Relaxed structures: I41/amd Sn(110) on C2/c Y2SiO5(11-1)

6 cells of Sn(110) on 1 of Y2SiO5(11-1), with [1-10] along [1-10]; the film is strained by +0.0% and −3.8% in the plane and +1.9% along its normal. The learned potential PET-MAD placed the film on the substrate, for up to three pairs of terminations. DFT then relaxed up to 6 Å on each side of the interface, with the rest of the substrate held and the rest of the film rigid, and the same atoms of each slab alone.

The interface (O80Si16Sn36Y32), relaxed in r2SCAN+rVV10:
164
Lattice="7.9476 0 0 -0.1044 9.5448 0 0 0 48" pbc="T T F"
O 3.548 8.671 6.851
O 0.922 3.661 7.023
Y 4.084 6.621 7.171
O 2.619 1.518 7.626
O 5.452 4.922 7.644
Y 1.409 8.827 7.715
O 0.156 1.09 7.95
Si 1.235 2.329 7.872
O 2.191 6.558 8.054
Y 4.394 0.55 8.428
Y 0.463 5.214 8.485
O 7.532 7.509 8.485
O 5.329 2.5 8.994
Si 5.303 4.134 9.048
O 4.872 7.447 9
O 1.173 2.959 9.416
Si 6.354 7.928 9.536
O 2.545 8.983 9.548
O 6.093 9.52 9.76
O 6.704 4.426 9.904
O 3.997 4.655 9.891
Y 7.222 1.972 10.311
Y 3.17 6.748 10.408
O 1.357 5.557 10.569
Si 2.288 0.057 11.033
O 6.557 7.28 11.012
O 0.717 0.311 11.2
O 3.171 1.407 11.199
Y 2.388 3.555 11.151
Y 7.481 5.396 11.819
O 2.825 8.429 11.959
O 0.404 3.325 12.084
O 6.283 1.477 12.319
O 3.729 5.921 12.482
Y 7.011 8.903 12.561
Y 4.277 1.236 13.196
O 3.505 3.375 13.166
O 5.938 4.474 13.17
O 0.182 7.056 13.276
Si 4.364 4.738 13.409
O 5.174 8.804 13.773
Y 7.342 2.803 13.964
Y 3.345 7.6 14.02
O 2.602 0.195 14.327
O 7.853 0.328 14.489
O 0.321 4.816 14.677
Si 0.208 6.441 14.784
O 4.047 5.287 14.925
O 5.449 1.877 15.043
Si 1.341 0.723 15.185
O 1.228 2.347 15.292
O 1.644 6.836 15.48
O 6.895 6.968 15.642
Y 6.048 9.109 15.948
Y 2.155 4.36 16.004
O 4.218 7.904 16.196
Si 5.132 2.426 16.56
O 1.367 0.107 16.692
O 3.558 2.689 16.799
O 5.992 3.788 16.803
Y 5.219 5.928 16.773
Y 2.381 7.805 17.407
O 5.768 1.242 17.487
O 3.214 5.686 17.65
O 1.163 3.862 17.91
O 6.556 8.306 18.073
Y 1.995 1.744 18.152
Y 7.105 3.621 18.787
O 6.333 5.761 18.757
O 0.818 6.859 18.761
O 3.01 9.441 18.867
Si 7.192 7.123 19
O 0.159 1.645 19.364
Y 6.276 0.44 19.611
Y 2.222 5.189 19.555
O 5.43 2.58 19.918
O 2.732 2.713 20.08
O 3.148 7.202 20.268
Si 3.036 8.826 20.375
O 6.875 7.672 20.516
O 0.329 4.262 20.634
Si 4.168 3.108 20.776
O 4.056 4.732 20.883
O 4.472 9.221 21.071
O 1.775 9.353 21.233
Y 1.032 1.949 21.539
Y 4.982 6.745 21.595
O 7.15 0.744 21.787
Si 0.012 4.811 22.151
O 4.194 2.493 22.283
O 6.386 5.075 22.39
O 0.871 6.173 22.394
Y 0.099 8.313 22.364
Y 5.313 0.645 22.998
O 0.648 3.628 23.078
O 6.041 8.072 23.241
O 3.947 6.238 23.479
O 1.517 1.113 23.622
Y 4.823 4.154 23.713
O 3.639 9.246 24.337
Y 1.96 5.961 24.387
O 1.203 8.13 24.392
O 5.899 2.32 24.488
Si 2.07 9.497 24.556
O 3.004 3.97 24.969
Y 1.164 2.783 25.186
Y 5.058 7.585 25.209
O 0.329 4.885 25.647
O 5.564 5.177 25.598
O 6.244 0.035 25.697
O 1.835 0.572 26.049
Si 5.997 1.624 25.956
O 3.126 6.489 26.191
Si 6.966 5.436 26.447
O 6.984 7.071 26.521
O 7.43 2.026 26.653
O 4.73 2.059 26.884
Y 3.905 4.287 27.045
Y -0.042 9.017 27.101
O 2.104 3.055 27.428
O 4.183 8.511 27.366
Si 3.114 7.309 27.612
O 6.736 4.636 27.833
Y 3.067 0.844 27.899
O 1.737 8.053 27.974
Y 0.239 3.082 28.458
O 3.584 6.047 28.568
O 0.859 0.949 28.812
Sn 7.192 7.178 30.13
Sn 4.43 2.863 30.484
Sn 4.458 6.027 30.525
Sn 0.404 0.307 30.787
Sn 4.496 9.209 30.752
Sn 0.792 4.849 31.058
Sn 6.302 1.718 32.427
Sn 2.525 3.026 32.706
Sn 2.433 9.488 32.793
Sn 2.475 6.429 32.858
Sn 6.37 8.037 32.897
Sn 6.651 4.792 33.055
Sn 4.223 4.429 34.756
Sn 0.312 9.293 34.832
Sn 4.389 1.298 34.885
Sn 0.385 2.86 34.862
Sn 0.432 6.139 35.003
Sn 4.366 7.676 34.954
Sn 6.307 0.202 36.952
Sn 2.316 1.792 36.952
Sn 6.272 3.383 36.952
Sn 2.281 4.974 36.952
Sn 6.237 6.565 36.952
Sn 2.246 8.156 36.952
Sn 0.344 0.979 39.11
Sn 4.301 2.57 39.11
Sn 0.309 4.161 39.11
Sn 4.266 5.752 39.11
Sn 0.275 7.343 39.11
Sn 4.231 8.934 39.11
Sn 2.346 0.205 41.152
Sn 6.303 1.795 41.152
Sn 2.311 3.386 41.152
Sn 6.268 4.977 41.152
Sn 2.276 6.568 41.152
Sn 6.233 8.159 41.152

The strained slab of I41/amd Sn(110) alone (Sn36), relaxed in r2SCAN+rVV10:
36
Lattice="7.9476 0 0 -0.1044 9.5448 0 0 0 24" pbc="T T F"
Sn 0.719 1.567 6.795
Sn 4.675 3.158 6.796
Sn 0.682 4.747 6.797
Sn 4.639 6.338 6.796
Sn 0.651 7.928 6.794
Sn 4.608 9.52 6.794
Sn 2.553 0.012 8.796
Sn 6.508 1.603 8.798
Sn 2.516 3.193 8.799
Sn 6.472 4.785 8.8
Sn 2.481 6.374 8.799
Sn 6.439 7.966 8.797
Sn 4.397 1.466 10.977
Sn 0.406 3.057 10.977
Sn 4.362 4.648 10.977
Sn 0.371 6.239 10.977
Sn 4.327 7.83 10.976
Sn 0.336 9.42 10.976
Sn 6.251 0.103 13.015
Sn 2.26 1.694 13.015
Sn 6.216 3.284 13.015
Sn 2.225 4.875 13.015
Sn 6.181 6.466 13.015
Sn 2.19 8.057 13.015
Sn 0.288 0.881 15.174
Sn 4.245 2.472 15.174
Sn 0.253 4.062 15.174
Sn 4.21 5.653 15.174
Sn 0.218 7.244 15.174
Sn 4.175 8.835 15.174
Sn 2.29 0.106 17.215
Sn 6.246 1.697 17.215
Sn 2.255 3.288 17.215
Sn 6.212 4.878 17.215
Sn 2.22 6.469 17.215
Sn 6.177 8.06 17.215
